Relaxed surfaces of Sm2Sr21O24 (P2/m)

Miller indices refer to the conventional cell with roughly a = 10.3 Å, b = 10.3 Å, c = 8.1 Å, beta = 108.5°. A slab's termination, or an adsorbate's site, needn't be the most stable one. Unless it was free, the lattice is the bulk crystal's, which may come from another functional.

A (001) slab (48 O, 4 Sm and 42 Sr atoms), relaxed in r2SCAN:
94
Lattice="10.2876 0 0 0 10.2885 0 0 0 28.7459" pbc="T T F"
O 0 2.556 7.729
Sr 0 0.076 8.025
Sr 2.478 2.554 8.027
Sr 7.809 2.554 8.027
Sr 0 5.04 8.003
O 2.581 5.131 8.046
Sr 5.144 5.111 7.989
O 7.706 5.131 8.046
Sr 2.559 7.701 7.988
Sr 7.728 7.701 7.988
Sr 5.144 10.285 8
O 5.144 7.699 8.097
O 2.578 10.268 8.06
O 7.71 10.268 8.06
O 5.144 2.553 8.191
O 0 7.712 8.169
Sr 2.497 0.053 10.538
O 5.144 0.083 10.514
Sr 7.791 0.053 10.538
O 2.843 2.552 10.506
Sm 5.144 2.554 10.525
O 7.444 2.552 10.506
O 5.144 5.019 10.51
Sr 2.503 5.052 10.523
Sr 7.784 5.052 10.523
O 0 5.401 10.458
Sm 0 7.699 10.508
O 2.469 7.696 10.496
Sr 5.144 7.692 10.539
O 7.819 7.696 10.496
O 0 10.003 10.511
O 0 7.709 12.948
O 5.144 2.546 12.986
Sr 0 5.019 12.997
Sr 0 0.044 13.059
Sr 2.485 2.551 13.055
Sr 7.803 2.551 13.055
O 2.593 5.113 13.088
Sr 5.144 5.104 13.109
O 7.695 5.113 13.088
Sr 2.547 7.677 13.092
O 5.144 7.685 13.069
Sr 7.74 7.677 13.092
O 2.568 10.261 13.108
Sr 5.144 10.272 13.095
O 7.72 10.261 13.108
O 0 2.509 13.324
O 0 5.153 15.422
Sr 5.144 2.557 15.637
O 2.568 7.689 15.638
O 7.72 7.689 15.638
O 2.593 2.549 15.658
O 7.695 2.549 15.658
Sr 0 2.643 15.748
Sr 2.485 5.11 15.69
Sr 7.803 5.11 15.69
Sr 0 7.617 15.687
Sr 5.144 7.678 15.651
Sr 2.547 10.273 15.654
O 5.144 10.264 15.676
Sr 7.74 10.273 15.654
O 5.144 5.116 15.76
O 0 10.241 15.798
Sr 2.503 2.609 18.222
O 5.144 2.642 18.236
Sr 7.784 2.609 18.222
O 2.843 5.109 18.24
Sm 5.144 5.108 18.221
O 7.444 5.109 18.24
Sr 2.497 7.608 18.208
O 5.144 7.578 18.232
Sr 7.791 7.608 18.208
O 0 7.947 18.235
Sm 0 10.251 18.238
Sr 5.144 10.258 18.207
O 0 2.26 18.288
O 2.469 10.254 18.25
O 7.819 10.254 18.25
O 5.144 5.108 20.555
O 0 10.238 20.577
O 5.144 10.251 20.649
O 2.581 2.531 20.7
O 7.706 2.531 20.7
Sr 0 2.621 20.743
Sr 2.478 5.108 20.719
Sr 7.809 5.108 20.719
Sr 0 7.585 20.721
O 2.578 7.681 20.686
Sr 5.144 7.664 20.746
O 7.71 7.681 20.686
Sr 5.144 2.551 20.756
Sr 2.559 10.249 20.758
Sr 7.728 10.249 20.758
O 0 5.105 21.017

A (010) slab (24 O, 2 Sm and 21 Sr atoms), relaxed in r2SCAN with the first 24 atoms held:
47
Lattice="8.1051 0 0 -3.2417 9.7644 0 0 0 23.277" pbc="T T F"
Sr 2.4 0.799 10.215
Sr -0.777 2.374 10.232
O -1.621 4.882 10.201
Sr 5.64 7.39 10.232
Sr 2.463 8.965 10.215
O 4.883 1.624 10.325
O 1.629 3.258 10.302
Sr 4.057 4.053 10.28
Sr 0.807 5.711 10.28
O 3.234 6.507 10.302
O -0.019 8.141 10.325
O 0 0 10.586
Sm 0 0 12.874
O 2.312 0.775 12.874
Sr 4.857 1.61 12.874
O -0.776 2.34 12.874
Sr 1.628 3.248 12.874
O 4.091 4.075 12.874
Sr -1.621 4.882 12.874
O 0.772 5.69 12.874
Sr 3.236 6.516 12.874
O 5.639 7.424 12.874
Sr 0.006 8.155 12.874
O 2.552 8.989 12.874
Sr 5.043 1.511 7.669
Sr 1.616 3.137 7.683
Sr 3.248 6.627 7.683
Sr -0.18 8.253 7.669
O 4.21 4.145 7.826
O 0.653 5.62 7.826
O 2.71 0.96 7.863
O -0.853 2.749 7.879
Sm -1.621 4.882 7.87
O 5.716 7.016 7.879
O 2.153 8.804 7.863
O 0 0 15.274
Sr 2.435 0.821 15.435
O 4.86 1.617 15.391
Sr 7.287 2.452 15.416
O 1.616 3.247 15.396
Sr 4.048 4.071 15.414
O -1.621 4.882 15.356
Sr 0.815 5.694 15.414
O 3.247 6.517 15.396
Sr -2.424 7.313 15.416
O 0.004 8.147 15.391
Sr 2.428 8.943 15.435
